Relaxed structures from a DFT study of the aqueous equilibrium [Ir(NH3)(H2O)5]³⁺ ⇌ [Ir(NH3)(OH)(H2O)4]²⁺ + H⁺

They can include metastable forms and fragments. Learned potentials proposed many of the starting structures.

A dissolved species (13 H, 1 Ir, 1 N and 5 O atoms, charge +3, singlet), relaxed in B3LYP-D4 in a continuum of water:
20
pbc="F F F"
Ir 0.045 0 -0.048
N -1.748 -0.47 0.834
H -2.538 -0.407 0.181
H -1.74 -1.428 1.203
H -1.964 0.153 1.621
O 1.872 0.458 -0.988
O 0.683 -1.919 0.364
O -0.557 1.932 -0.456
O -0.656 -0.659 -1.873
O 0.744 0.654 1.782
H 2.648 0.025 -0.587
H 2.075 1.412 -1.002
H 1.586 -1.957 0.732
H 0.682 -2.509 -0.414
H -1.305 1.992 -1.08
H -0.82 2.444 0.331
H -0.001 -0.552 -2.588
H -1.467 -0.214 -2.182
H 1.612 1.095 1.723
H 0.846 -0.053 2.447

A dissolved species (13 H, 1 Ir, 1 N and 5 O atoms, charge +3, singlet), relaxed in B3LYP-D4 in a continuum of water:
20
pbc="F F F"
Ir -0.072 0.053 -0.02
N 1.824 -0.013 -0.801
H 1.932 -0.761 -1.497
H 2.078 0.866 -1.267
H 2.528 -0.179 -0.072
O -2.012 0.181 0.787
O 0.171 2.069 0.358
O -0.341 -1.941 -0.484
O -0.889 0.532 -1.854
O 0.721 -0.417 1.826
H -2.718 -0.031 0.149
H -2.161 -0.398 1.556
H 0.883 2.272 0.994
H -0.636 2.48 0.722
H 0.284 -2.546 -0.043
H -1.233 -2.263 -0.254
H -0.6 1.395 -2.203
H -0.698 -0.122 -2.553
H 0.541 -1.333 2.109
H 0.397 0.157 2.546

A dissolved species (13 H, 1 Ir, 1 N and 5 O atoms, charge +3, singlet), relaxed in B3LYP-D4 in a continuum of water:
20
pbc="F F F"
Ir 0.101 -0.08 -0.022
N -1.241 1.473 -0.076
H -0.912 2.244 -0.67
H -1.412 1.869 0.856
H -2.153 1.179 -0.447
O -0.963 -0.93 1.529
O 1.506 -1.647 -0.006
O -1.035 -1.206 -1.325
O 1.144 0.789 -1.577
O 1.329 0.934 1.292
H -0.979 -0.403 2.35
H -0.628 -1.811 1.781
H 1.131 -2.517 -0.231
H 1.962 -1.762 0.848
H -1.122 -0.824 -2.218
H -1.944 -1.376 -1.013
H 1.989 0.339 -1.766
H 0.66 0.818 -2.424
H 0.925 1.112 2.162
H 1.64 1.797 0.958

A dissolved species (13 H, 1 Ir, 1 N and 5 O atoms, charge +3, singlet), relaxed in B3LYP-D4 in a continuum of water:
20
pbc="F F F"
Ir 0.023 -0.068 0.035
N 1.447 -0.409 -1.403
H 1.053 -0.884 -2.224
H 2.21 -1.002 -1.055
H 1.871 0.465 -1.736
O 1.449 -0.288 1.514
O -1.405 0.272 1.543
O -1.427 0.062 -1.43
O -0.306 -2.106 0.109
O 0.416 1.954 -0.09
H -1.252 0.733 -2.116
H -2.158 -0.347 1.523
H -0.315 -2.472 1.014
H 0.67 2.353 0.763
H 1.093 -0.103 2.404
H 2.224 0.296 1.413
H -1.151 -2.375 -0.298
H -2.309 0.275 -1.07
H -0.34 2.477 -0.417
H -1.792 1.166 1.519

A dissolved species with 12 outer waters (37 H, 1 Ir, 1 N and 17 O atoms, charge +3, singlet), relaxed in B3LYP-D4 in a continuum of water:
56
pbc="F F F"
Ir 0.223 -0.629 0.689
N 2.248 -0.602 0.319
H 2.57 -1.451 -0.162
H 2.485 0.186 -0.293
H 2.822 -0.493 1.169
O -1.862 -0.599 1.062
O 0.435 1.309 1.419
O 0.037 -2.577 0.027
O -0.169 0.127 -1.186
O 0.585 -1.44 2.563
H -2.42 -0.79 0.249
H -2.124 0.319 1.333
H 0.916 1.286 2.291
H -0.463 1.712 1.591
H 0.871 -2.886 -0.429
H -0.672 -2.699 -0.671
H 0.175 1.059 -1.301
H 0.173 -0.439 -1.933
H -0.264 -1.782 2.971
H 0.957 -0.753 3.175
O 2.215 -3.051 -1.429
H 2.462 -3.949 -1.698
H 1.777 -2.638 -2.209
O -3.374 1.314 -2.435
H -2.892 2.008 -1.922
H -2.901 1.247 -3.279
O -3.374 -0.986 -1.079
H -3.393 -0.134 -1.602
H -4.297 -1.212 -0.891
O 0.592 2.639 -1.113
H 0.932 2.572 -0.203
H 1.297 3.064 -1.664
O -2.104 2.032 1.562
H -2.221 2.544 0.72
H -2.539 2.53 2.27
O 4.133 -0.046 2.652
H 4.824 0.614 2.484
H 4.584 -0.771 3.114
O 0.525 -1.638 -3.071
H -0.305 -2.149 -2.917
H 0.532 -1.398 -4.01
O -1.671 -2.845 -1.985
H -2.08 -3.708 -2.15
H -2.404 -2.218 -1.753
O -2.071 3.171 -0.886
H -1.094 3.117 -1.036
H -2.314 4.1 -1.022
O -1.83 -2.185 3.346
H -2.151 -1.744 2.53
H -2.027 -3.127 3.226
O 1.749 0.714 3.655
H 1.732 1.12 4.534
H 2.696 0.528 3.429
O 2.433 3.813 -2.726
H 2.876 4.581 -2.33
H 3.158 3.226 -2.996

A dissolved species (12 H, 1 Ir, 1 N and 5 O atoms, charge +2, singlet), relaxed in B3LYP-D4 in a continuum of water:
19
pbc="F F F"
Ir 0.05 0.186 -0.046
N 0.455 -1.547 0.973
H 1.463 -1.744 0.991
H 0.001 -2.369 0.557
H 0.145 -1.501 1.95
O 0.399 1.233 1.703
O -0.289 -0.82 -1.823
O -0.329 2.009 -1.046
O -2.032 0.062 0.422
O 1.979 0.455 -0.498
H -0.046 2.1 1.722
H 0.533 -0.97 -2.326
H 0.443 2.291 -1.569
H -2.222 -0.007 1.374
H 2.374 -0.384 -0.781
H -0.717 -1.691 -1.743
H -2.488 -0.694 0.011
H -1.071 1.967 -1.675
H 1.352 1.423 1.804

A dissolved species (12 H, 1 Ir, 1 N and 5 O atoms, charge +2, singlet), relaxed in B3LYP-D4 in a continuum of water:
19
pbc="F F F"
Ir 0.046 0.087 -0.003
N -0.361 1.048 -1.765
H -1.365 1.055 -1.977
H -0.056 2.028 -1.731
H 0.109 0.614 -2.566
O 0.69 1.844 0.708
O -0.692 -1.734 -0.843
O 1.942 -0.362 -0.705
O -1.848 0.59 0.659
O 0.514 -0.902 1.807
H -1.416 -2.138 -0.333
H -2.241 -0.069 1.261
H 2.359 -1.097 -0.219
H -0.028 -1.695 1.969
H 1.219 1.684 1.504
H -0.018 -2.429 -0.935
H 2.545 0.398 -0.596
H -1.809 1.424 1.166
H 0.409 -0.345 2.599

A dissolved species (12 H, 1 Ir, 1 N and 5 O atoms, charge +2, singlet), relaxed in B3LYP-D4 in a continuum of water:
19
pbc="F F F"
Ir 0.072 -0.132 0.038
N -1.823 0.601 0.309
H -2.23 0.939 -0.571
H -2.466 -0.109 0.679
H -1.843 1.39 0.965
O -0.583 -1.99 -0.311
O -0.075 0.346 -1.969
O 2.028 -0.899 -0.215
O 0.84 1.812 0.483
O 0.235 -0.667 2.031
H -1.489 -1.968 -0.655
H -0.229 -0.449 -2.514
H 0.728 0.764 -2.33
H 2.012 -1.838 -0.476
H 2.541 -0.445 -0.906
H 1.732 1.791 0.872
H 0.908 2.4 -0.29
H -0.221 -1.515 2.194
H -0.138 -0.032 2.669

A dissolved species with 12 outer waters (36 H, 1 Ir, 1 N and 17 O atoms, charge +2, singlet), relaxed in B3LYP-D4 in a continuum of water:
55
pbc="F F F"
Ir -0.622 -0.021 -0.079
N -2.457 0.84 -0.401
H -2.565 1.097 -1.387
H -3.23 0.199 -0.167
H -2.59 1.695 0.147
O -1.382 -1.919 -0.043
O -0.466 -0.171 -2.139
O 1.261 -0.906 0.292
O 0.182 1.913 0.006
O -0.773 0.131 1.984
H -2.36 -1.872 -0.027
H -0.524 -1.13 -2.408
H 0.384 0.179 -2.549
H 1.195 -1.872 0.372
H 2.01 -0.724 -0.354
H 0.978 1.902 0.605
H 0.466 2.34 -0.856
H -0.758 -0.782 2.372
H -1.641 0.527 2.302
O 1.628 2.457 4.145
H 0.676 2.347 4.3
H 2.05 1.973 4.872
O 2.109 -0.045 -5.849
H 2.13 -1.007 -5.976
H 2.942 0.269 -6.236
O 4.377 1.758 -0.012
H 3.697 1.762 0.705
H 5.224 1.611 0.436
O -3.688 -1.738 3.034
H -2.79 -2.148 2.997
H -4.194 -2.234 3.695
O 1 3.089 -2.219
H 0.271 3.463 -2.737
H 1.309 2.3 -2.729
O -1.106 -2.481 2.495
H -0.489 -3.184 2.746
H -1.153 -2.459 1.488
O -4.17 -1.459 0.336
H -4.159 -1.631 1.306
H -4.896 -1.99 -0.023
O 1.751 0.709 -3.238
H 1.922 0.417 -4.166
H 2.439 0.299 -2.659
O 3.303 -0.345 -1.292
H 3.933 -1.069 -1.43
H 3.807 0.388 -0.842
O 2.243 1.519 1.663
H 2.049 1.831 2.583
H 2.075 0.56 1.662
O -0.769 -2.812 -2.424
H -1.006 -2.648 -1.46
H 0.069 -3.3 -2.409
O -3.129 0.941 2.839
H -3.454 0.03 3.036
H -3.107 1.398 3.694
